Relaxed structures: I4/mcm Zr2Ni(211) on Cmcm HfTe5(010)

4 cells of Zr2Ni(211) on 3 of HfTe5(010), with [10-2] along [100]; the film is strained by +0.1% and −4.9% in the plane and +2.9% along its normal. The learned potential PET-MAD placed the film on the substrate, for up to three pairs of terminations. DFT then relaxed up to 6 Å on each side of the interface, with the rest of the substrate held and the rest of the film rigid, and the same atoms of each slab alone.

The strained slab of I4/mcm Zr2Ni(211) alone (40 Ni and 80 Zr atoms), relaxed in r2SCAN+rVV10:
120
Lattice="-11.9834 0 0 -3.9945 -13.7101 0 0 0 25.6" pbc="T T F"
Ni -5.76 -12.929 6.682
Ni -13.713 -9.501 6.689
Ni -9.527 -8.01 6.728
Ni -5.785 -2.63 6.677
Ni -7.772 -12.171 7.719
Ni -3.77 -8.757 7.715
Ni -7.798 -1.888 7.717
Zr -15.382 -13.28 7.827
Zr -11.345 -9.808 7.79
Zr -7.418 -6.515 7.847
Ni -11.786 -5.299 7.753
Zr -3.441 -3.016 7.84
Zr -12.174 -13.074 8.239
Zr -5.362 -10.89 8.225
Zr -8.192 -9.647 8.194
Zr -13.411 -7.434 8.226
Zr -4.218 -6.24 8.222
Zr -5.419 -0.588 8.24
Zr -9.434 -3.98 8.277
Zr -12.186 -2.796 8.253
Zr -6.265 -3.882 8.74
Ni -9.947 -11.702 8.787
Zr -14.206 -10.707 8.768
Ni -5.943 -8.312 8.801
Zr -10.262 -7.155 8.832
Ni -2 -4.865 8.776
Ni -9.95 -1.425 8.796
Zr -2.238 -0.433 8.764
Ni -12.028 -11.117 10.126
Ni -4.084 -4.288 10.14
Ni -12.044 -0.842 10.14
Ni -8.04 -7.723 10.178
Zr -7.746 -12.166 10.42
Zr -3.735 -8.727 10.428
Zr -11.771 -5.26 10.432
Zr -7.753 -1.887 10.412
Zr -8.497 -5.171 10.83
Zr -13.739 -13.199 10.853
Zr -4.491 -12.025 10.858
Zr -9.744 -9.759 10.872
Zr -12.473 -8.572 10.851
Zr -5.765 -6.345 10.856
Zr -1.78 -2.907 10.862
Zr -4.506 -1.746 10.851
Zr -10.536 -13.02 11.227
Zr -6.521 -9.607 11.231
Zr -2.548 -6.153 11.236
Zr -10.536 -2.732 11.245
Ni -14.176 -10.639 11.539
Ni -6.207 -3.795 11.532
Ni -2.207 -0.36 11.536
Ni -10.188 -7.205 11.552
Ni -8.337 -13.517 12.808
Ni -4.343 -10.089 12.808
Ni -12.332 -6.662 12.808
Ni -8.337 -3.234 12.808
Zr -12.008 -11.119 13.044
Zr -8.013 -7.691 13.044
Zr -4.019 -4.264 13.044
Zr -12.008 -0.837 13.044
Zr -8.767 -10.962 13.435
Zr -4.773 -7.534 13.435
Zr -12.762 -4.107 13.435
Zr -8.767 -0.679 13.435
Zr -6.055 -12.12 13.485
Zr -14.044 -8.692 13.485
Zr -10.049 -5.265 13.485
Zr -6.055 -1.837 13.485
Zr -14.795 -11.949 13.901
Zr -10.801 -8.521 13.901
Zr -6.806 -5.094 13.901
Zr -2.812 -1.666 13.901
Ni -10.463 -12.994 14.109
Ni -6.468 -9.566 14.109
Ni -2.474 -6.139 14.109
Ni -10.463 -2.711 14.109
Ni -12.603 -12.452 15.38
Ni -8.608 -9.024 15.38
Ni -4.614 -5.597 15.38
Ni -12.603 -2.169 15.38
Zr -8.274 -13.452 15.679
Zr -4.28 -10.025 15.679
Zr -12.269 -6.597 15.679
Zr -8.274 -3.17 15.679
Zr -5.015 -13.308 16.041
Zr -13.004 -9.881 16.041
Zr -9.009 -6.453 16.041
Zr -5.015 -3.026 16.041
Zr -10.317 -11.095 16.146
Zr -6.323 -7.668 16.146
Zr -2.328 -4.24 16.146
Zr -10.317 -0.813 16.146
Zr -7.098 -10.877 16.52
Zr -3.104 -7.449 16.52
Zr -11.092 -4.021 16.52
Zr -7.098 -0.594 16.52
Ni -14.674 -11.903 16.711
Ni -10.68 -8.475 16.711
Ni -6.685 -5.048 16.711
Ni -2.691 -1.62 16.711
Ni -4.717 -11.378 18.01
Ni -12.706 -7.95 18.01
Ni -8.711 -4.522 18.01
Ni -4.717 -1.095 18.01
Zr -12.564 -12.357 18.167
Zr -8.57 -8.929 18.167
Zr -4.575 -5.502 18.167
Zr -12.564 -2.074 18.167
Zr -6.51 -13.235 18.609
Zr -9.386 -12.435 18.563
Zr -14.499 -9.807 18.609
Zr -5.391 -9.008 18.563
Zr -10.505 -6.38 18.609
Zr -13.38 -5.58 18.563
Zr -6.51 -2.952 18.609
Zr -9.386 -2.153 18.563
Zr -15.343 -13.273 18.942
Zr -11.349 -9.846 18.942
Zr -7.354 -6.418 18.942
Zr -3.36 -2.991 18.942
